Relaxed structures from a DFT study of MeOH adsorbed on bare RuAl(110)

They can include metastable forms and reference structures, such as a clean host or a free molecule. Learned potentials proposed many of the starting structures, and made any amorphous part.

A slab (Al32CH4ORu32), relaxed in r2SCAN+rVV10 with the first 32 atoms held:
70
Lattice="11.9071 0 0 -5.9535 8.4196 0 0 0 23" pbc="T T F"
Al 1.488 0 5
Al 4.465 0 5
Al 7.442 0 5
Al 10.419 0 5
Ru 0 2.105 5
Ru 2.977 2.105 5
Ru 5.954 2.105 5
Ru 8.93 2.105 5
Al -1.488 4.21 5
Al 1.488 4.21 5
Al 4.465 4.21 5
Al 7.442 4.21 5
Ru -2.977 6.315 5
Ru 0 6.315 5
Ru 2.977 6.315 5
Ru 5.954 6.315 5
Ru 0 0 7.105
Ru 2.977 0 7.105
Ru 5.954 0 7.105
Ru 8.93 0 7.105
Al -1.488 2.105 7.105
Al 1.488 2.105 7.105
Al 4.465 2.105 7.105
Al 7.442 2.105 7.105
Ru -2.977 4.21 7.105
Ru 0 4.21 7.105
Ru 2.977 4.21 7.105
Ru 5.954 4.21 7.105
Al -4.465 6.315 7.105
Al -1.488 6.315 7.105
Al 1.488 6.315 7.105
Al 4.465 6.315 7.105
Al 1.484 0.003 9.187
Al 4.469 0.004 9.188
Ru -0.004 2.111 9.19
Ru 2.975 2.111 9.193
Ru 5.959 2.111 9.19
Ru 8.931 2.099 9.191
Al -1.5 4.21 9.185
Al 1.503 4.209 9.216
Al 4.45 4.21 9.211
Al 7.454 4.21 9.188
Ru -2.977 6.319 9.191
Ru -0.004 6.308 9.191
Ru 2.977 6.308 9.196
Ru 5.958 6.308 9.191
Al 1.484 8.415 9.187
Al 4.471 8.415 9.187
Ru 0.002 0 11.295
Ru 2.971 0.008 11.279
Ru 5.955 -0.001 11.289
Al 1.479 2.114 11.267
Al 4.47 2.103 11.262
Al 7.449 2.098 11.288
Al 10.413 2.095 11.287
Ru -2.973 4.21 11.303
Ru -0.036 4.212 11.272
Ru 5.979 4.207 11.269
Al -4.46 6.319 11.288
Al -1.497 6.328 11.289
Al 1.48 6.309 11.275
Al 4.475 6.311 11.272
Ru 2.978 8.414 11.275
Ru 2.983 4.208 11.399
O 2.902 4.286 13.653
H 2.002 4.007 13.86
H 4.821 3.958 14.226
H 3.782 2.521 14.353
C 3.832 3.602 14.508
H 3.625 3.852 15.55

A slab (Al32CH4ORu32), relaxed in r2SCAN+rVV10 with the first 32 atoms held:
70
Lattice="11.9071 0 0 -5.9535 8.4196 0 0 0 23" pbc="T T F"
Al 1.488 0 5
Al 4.465 0 5
Al 7.442 0 5
Al 10.419 0 5
Ru 0 2.105 5
Ru 2.977 2.105 5
Ru 5.954 2.105 5
Ru 8.93 2.105 5
Al -1.488 4.21 5
Al 1.488 4.21 5
Al 4.465 4.21 5
Al 7.442 4.21 5
Ru -2.977 6.315 5
Ru 0 6.315 5
Ru 2.977 6.315 5
Ru 5.954 6.315 5
Ru 0 0 7.105
Ru 2.977 0 7.105
Ru 5.954 0 7.105
Ru 8.93 0 7.105
Al -1.488 2.105 7.105
Al 1.488 2.105 7.105
Al 4.465 2.105 7.105
Al 7.442 2.105 7.105
Ru -2.977 4.21 7.105
Ru 0 4.21 7.105
Ru 2.977 4.21 7.105
Ru 5.954 4.21 7.105
Al -4.465 6.315 7.105
Al -1.488 6.315 7.105
Al 1.488 6.315 7.105
Al 4.465 6.315 7.105
Al 1.483 0.004 9.185
Al 4.47 0.004 9.188
Ru -0.004 2.111 9.19
Ru 2.977 2.111 9.196
Ru 5.958 2.112 9.192
Ru 8.931 2.1 9.191
Al -1.5 4.21 9.186
Al 1.503 4.209 9.216
Al 4.451 4.21 9.21
Al 7.454 4.21 9.188
Ru -2.977 6.32 9.191
Ru -0.004 6.309 9.191
Ru 2.976 6.308 9.193
Ru 5.959 6.309 9.188
Al 1.484 8.416 9.188
Al 4.469 8.416 9.187
Ru 0.002 0 11.293
Ru 2.969 0.005 11.276
Ru 5.956 -0.001 11.291
Al 1.476 2.116 11.271
Al 4.473 2.101 11.274
Al 7.451 2.096 11.29
Al 10.414 2.096 11.287
Ru -2.973 4.21 11.303
Ru -0.035 4.215 11.272
Ru 5.979 4.205 11.27
Al -4.461 6.317 11.286
Al -1.497 6.327 11.29
Al 1.483 6.31 11.271
Al 4.473 6.312 11.259
Ru 2.979 8.412 11.278
Ru 2.985 4.21 11.398
O 2.913 4.134 13.652
H 2.028 4.447 13.874
H 4.852 4.37 14.208
H 3.88 5.853 14.355
C 3.882 4.769 14.502
H 3.675 4.521 15.545

A slab (Al32CH4ORu32), relaxed in r2SCAN+rVV10 with the first 32 atoms held:
70
Lattice="11.9071 0 0 -5.9535 8.4196 0 0 0 23" pbc="T T F"
Al 1.488 0 5
Al 4.465 0 5
Al 7.442 0 5
Al 10.419 0 5
Ru 0 2.105 5
Ru 2.977 2.105 5
Ru 5.954 2.105 5
Ru 8.93 2.105 5
Al -1.488 4.21 5
Al 1.488 4.21 5
Al 4.465 4.21 5
Al 7.442 4.21 5
Ru -2.977 6.315 5
Ru 0 6.315 5
Ru 2.977 6.315 5
Ru 5.954 6.315 5
Ru 0 0 7.105
Ru 2.977 0 7.105
Ru 5.954 0 7.105
Ru 8.93 0 7.105
Al -1.488 2.105 7.105
Al 1.488 2.105 7.105
Al 4.465 2.105 7.105
Al 7.442 2.105 7.105
Ru -2.977 4.21 7.105
Ru 0 4.21 7.105
Ru 2.977 4.21 7.105
Ru 5.954 4.21 7.105
Al -4.465 6.315 7.105
Al -1.488 6.315 7.105
Al 1.488 6.315 7.105
Al 4.465 6.315 7.105
Al 1.483 0.004 9.185
Al 4.47 0.005 9.188
Ru -0.004 2.111 9.19
Ru 2.977 2.111 9.196
Ru 5.958 2.112 9.192
Ru 8.931 2.101 9.191
Al -1.5 4.211 9.185
Al 1.503 4.21 9.216
Al 4.451 4.21 9.21
Al 7.454 4.21 9.188
Ru -2.977 6.321 9.191
Ru -0.004 6.309 9.191
Ru 2.976 6.308 9.193
Ru 5.959 6.309 9.188
Al 1.484 8.416 9.188
Al 4.469 8.416 9.187
Ru 0.002 0.001 11.293
Ru 2.969 0.006 11.276
Ru 5.956 0 11.291
Al 1.476 2.117 11.271
Al 4.473 2.102 11.274
Al 7.451 2.097 11.29
Al 10.414 2.097 11.287
Ru -2.973 4.21 11.303
Ru -0.035 4.215 11.271
Ru 5.979 4.206 11.27
Al -4.461 6.317 11.286
Al -1.497 6.328 11.29
Al 1.483 6.31 11.271
Al 4.473 6.312 11.259
Ru 2.979 8.413 11.278
Ru 2.985 4.21 11.398
O 2.907 4.139 13.653
H 2.012 4.429 13.865
H 4.833 4.434 14.224
H 3.822 5.892 14.343
C 3.851 4.811 14.504
H 3.639 4.571 15.547

A slab (Al32CH4ORu32), relaxed in r2SCAN+rVV10 with the first 32 atoms held:
70
Lattice="11.9071 0 0 -5.9535 8.4196 0 0 0 23" pbc="T T F"
Al 1.488 0 5
Al 4.465 0 5
Al 7.442 0 5
Al 10.419 0 5
Ru 0 2.105 5
Ru 2.977 2.105 5
Ru 5.954 2.105 5
Ru 8.93 2.105 5
Al -1.488 4.21 5
Al 1.488 4.21 5
Al 4.465 4.21 5
Al 7.442 4.21 5
Ru -2.977 6.315 5
Ru 0 6.315 5
Ru 2.977 6.315 5
Ru 5.954 6.315 5
Ru 0 0 7.105
Ru 2.977 0 7.105
Ru 5.954 0 7.105
Ru 8.93 0 7.105
Al -1.488 2.105 7.105
Al 1.488 2.105 7.105
Al 4.465 2.105 7.105
Al 7.442 2.105 7.105
Ru -2.977 4.21 7.105
Ru 0 4.21 7.105
Ru 2.977 4.21 7.105
Ru 5.954 4.21 7.105
Al -4.465 6.315 7.105
Al -1.488 6.315 7.105
Al 1.488 6.315 7.105
Al 4.465 6.315 7.105
Al 4.46 0.004 9.185
Al 7.447 0.005 9.188
Ru 0 2.101 9.191
Ru 2.973 2.111 9.19
Ru 5.954 2.111 9.196
Ru 8.935 2.112 9.192
Al -1.477 4.21 9.188
Al 1.477 4.21 9.185
Al 4.48 4.21 9.216
Al 7.427 4.21 9.211
Ru -2.972 6.309 9.188
Ru 0 6.321 9.191
Ru 2.972 6.309 9.191
Ru 5.952 6.308 9.193
Al -4.461 8.416 9.187
Al 4.461 8.416 9.187
Ru 2.979 0.001 11.293
Ru 5.946 0.006 11.276
Ru 8.932 0 11.291
Al -1.48 2.097 11.29
Al 1.483 2.096 11.287
Al 4.453 2.117 11.271
Al 7.449 2.102 11.274
Ru -2.951 4.206 11.27
Ru 0.003 4.21 11.303
Ru 2.942 4.215 11.271
Al -4.457 6.312 11.258
Al -1.485 6.317 11.286
Al 1.48 6.328 11.29
Al 4.459 6.31 11.271
Ru 5.956 8.413 11.278
Ru 5.961 4.211 11.399
O 5.882 4.141 13.654
H 4.988 4.433 13.865
H 7.809 4.436 14.222
H 6.796 5.892 14.348
C 6.827 4.81 14.505
H 6.618 4.566 15.548

A slab (Al32CH4ORu32), relaxed in rev-vdW-DF2 with the first 32 atoms held:
70
Lattice="11.9714 0 0 -5.9857 8.465 0 0 0 23.1242" pbc="T T F"
Al 1.496 0 5.027
Al 4.489 0 5.027
Al 7.482 0 5.027
Al 10.475 0 5.027
Ru 0 2.116 5.027
Ru 2.993 2.116 5.027
Ru 5.986 2.116 5.027
Ru 8.978 2.116 5.027
Al -1.496 4.233 5.027
Al 1.496 4.233 5.027
Al 4.489 4.233 5.027
Al 7.482 4.233 5.027
Ru -2.993 6.349 5.027
Ru 0 6.349 5.027
Ru 2.993 6.349 5.027
Ru 5.986 6.349 5.027
Ru 0 0 7.143
Ru 2.993 0 7.143
Ru 5.986 0 7.143
Ru 8.978 0 7.143
Al -1.496 2.116 7.143
Al 1.496 2.116 7.143
Al 4.489 2.116 7.143
Al 7.482 2.116 7.143
Ru -2.993 4.233 7.143
Ru 0 4.233 7.143
Ru 2.993 4.233 7.143
Ru 5.986 4.233 7.143
Al -4.489 6.349 7.143
Al -1.496 6.349 7.143
Al 1.496 6.349 7.143
Al 4.489 6.349 7.143
Al 1.492 0.003 9.23
Al 4.493 0.004 9.231
Ru -0.004 2.122 9.238
Ru 2.992 2.124 9.241
Ru 5.991 2.123 9.239
Ru 8.979 2.112 9.24
Al -1.507 4.233 9.226
Al 7.493 4.233 9.229
Ru -0.004 6.343 9.24
Ru 2.993 6.342 9.244
Ru 5.99 6.343 9.24
Ru -2.993 6.353 9.24
Al 1.492 8.462 9.229
Al 4.494 8.461 9.23
Al 1.512 4.232 9.261
Al 4.474 4.233 9.254
Ru 0.002 -0.001 11.336
Ru 2.987 0.007 11.321
Ru 5.988 0 11.331
Al 1.487 2.123 11.345
Al 4.495 2.113 11.342
Ru -2.988 4.233 11.341
Ru -0.038 4.233 11.318
Ru 6.011 4.232 11.315
Ru 2.991 8.46 11.318
Al 7.488 2.112 11.371
Al 10.469 2.105 11.37
Ru 2.999 4.23 11.437
Al 1.487 6.343 11.353
Al 4.497 6.348 11.355
Al -4.484 6.353 11.371
Al -1.503 6.362 11.372
O 2.863 4.319 13.711
H 1.924 4.102 13.87
H 3.591 2.469 14.41
H 4.735 3.848 14.376
C 3.704 3.549 14.598
H 3.456 3.788 15.642

A slab (Al32CH4ORu32), relaxed in vdW-DF2 with the first 32 atoms held:
70
Lattice="12.2309 0 0 -6.1155 8.6486 0 0 0 23.6256" pbc="T T F"
Al 1.528 0 5.136
Al 4.586 0 5.136
Al 7.644 0 5.136
Al 10.702 0 5.136
Ru 0 2.162 5.136
Ru 3.058 2.162 5.136
Ru 6.116 2.162 5.136
Ru 9.173 2.162 5.136
Al -1.529 4.324 5.136
Al 1.529 4.324 5.136
Al 4.586 4.324 5.136
Al 7.644 4.324 5.136
Ru -3.058 6.487 5.136
Ru 0 6.487 5.136
Ru 3.058 6.487 5.136
Ru 6.116 6.487 5.136
Ru 0 0 7.298
Ru 3.058 0 7.298
Ru 6.116 0 7.298
Ru 9.173 0 7.298
Al -1.528 2.162 7.298
Al 1.529 2.162 7.298
Al 4.586 2.162 7.298
Al 7.644 2.162 7.298
Ru -3.058 4.324 7.298
Ru 0 4.324 7.298
Ru 3.058 4.324 7.298
Ru 6.116 4.324 7.298
Al -4.586 6.487 7.298
Al -1.528 6.487 7.298
Al 1.529 6.487 7.298
Al 4.586 6.487 7.298
Al 1.525 0.003 9.429
Al 4.59 0.004 9.43
Ru -0.004 2.168 9.435
Ru 3.057 2.171 9.438
Ru 6.12 2.169 9.435
Ru 9.173 2.159 9.437
Al -1.538 4.324 9.426
Al 7.654 4.325 9.428
Ru -3.058 6.49 9.438
Ru -0.003 6.48 9.436
Ru 3.058 6.478 9.442
Ru 6.119 6.481 9.436
Al 1.525 8.645 9.428
Al 4.591 8.645 9.429
Al 1.547 4.324 9.461
Al 4.569 4.324 9.456
Ru 0.001 0 11.586
Ru 3.053 0.005 11.572
Ru 6.118 0 11.581
Al 1.52 2.166 11.585
Al 4.592 2.158 11.583
Al 7.649 2.158 11.612
Al 10.698 2.154 11.611
Ru -3.054 4.325 11.589
Ru -0.033 4.325 11.568
Ru 6.14 4.325 11.566
Al -4.582 6.492 11.613
Al -1.534 6.499 11.614
Al 1.521 6.484 11.592
Al 4.593 6.487 11.593
Ru 3.057 8.647 11.569
Ru 3.063 4.32 11.686
O 2.934 4.446 14.095
H 2.018 4.191 14.297
H 4.843 4.095 14.759
H 3.779 2.672 14.883
C 3.844 3.754 15.017
H 3.602 4.031 16.043

A slab (Al32CH4ORu32), relaxed in RPBE with the first 32 atoms held:
70
Lattice="12.0857 0 0 -6.0428 8.5458 0 0 0 23.345" pbc="T T F"
Al 1.51 0 5.075
Al 4.532 0 5.075
Al 7.554 0 5.075
Al 10.575 0 5.075
Ru 0 2.137 5.075
Ru 3.022 2.137 5.075
Ru 6.043 2.137 5.075
Ru 9.064 2.137 5.075
Al -1.51 4.273 5.075
Al 1.51 4.273 5.075
Al 4.532 4.273 5.075
Al 7.554 4.273 5.075
Ru -3.022 6.41 5.075
Ru 0 6.41 5.075
Ru 3.022 6.41 5.075
Ru 6.043 6.41 5.075
Ru 0 0 7.212
Ru 3.022 0 7.212
Ru 6.043 0 7.212
Ru 9.064 0 7.212
Al -1.51 2.137 7.212
Al 1.51 2.137 7.212
Al 4.532 2.137 7.212
Al 7.554 2.137 7.212
Ru -3.022 4.273 7.212
Ru 0 4.273 7.212
Ru 3.022 4.273 7.212
Ru 6.043 4.273 7.212
Al -4.532 6.41 7.212
Al -1.51 6.41 7.212
Al 1.51 6.41 7.212
Al 4.532 6.41 7.212
Al 1.505 0.003 9.324
Al 4.538 0.003 9.325
Ru -0.003 2.143 9.321
Ru 3.021 2.14 9.326
Ru 6.046 2.144 9.322
Ru 9.064 2.131 9.321
Al -1.523 4.273 9.32
Al 4.513 4.273 9.35
Al 7.565 4.273 9.323
Ru -3.021 6.415 9.322
Ru -0.003 6.402 9.322
Ru 3.022 6.406 9.328
Ru 6.046 6.402 9.322
Al 1.505 8.543 9.324
Al 4.538 8.543 9.325
Al 1.531 4.272 9.356
Ru 3.016 0.005 11.435
Al 1.502 2.144 11.436
Al 4.538 2.135 11.436
Ru -0.034 4.274 11.429
Ru 6.066 4.272 11.427
Al 1.504 6.403 11.441
Al 4.538 6.407 11.441
Ru 0.003 8.545 11.448
Ru 3.021 8.542 11.434
Ru 0.002 0 11.453
Al 7.559 2.132 11.454
Al 10.57 2.128 11.454
Ru -3.017 4.274 11.458
Al -4.527 6.413 11.454
Al -1.517 6.421 11.456
Ru 3.029 4.269 11.562
O 2.85 4.387 13.973
H 1.902 4.184 14.053
H 3.441 2.501 14.736
H 4.642 3.827 14.798
C 3.584 3.576 14.927
H 3.267 3.826 15.951
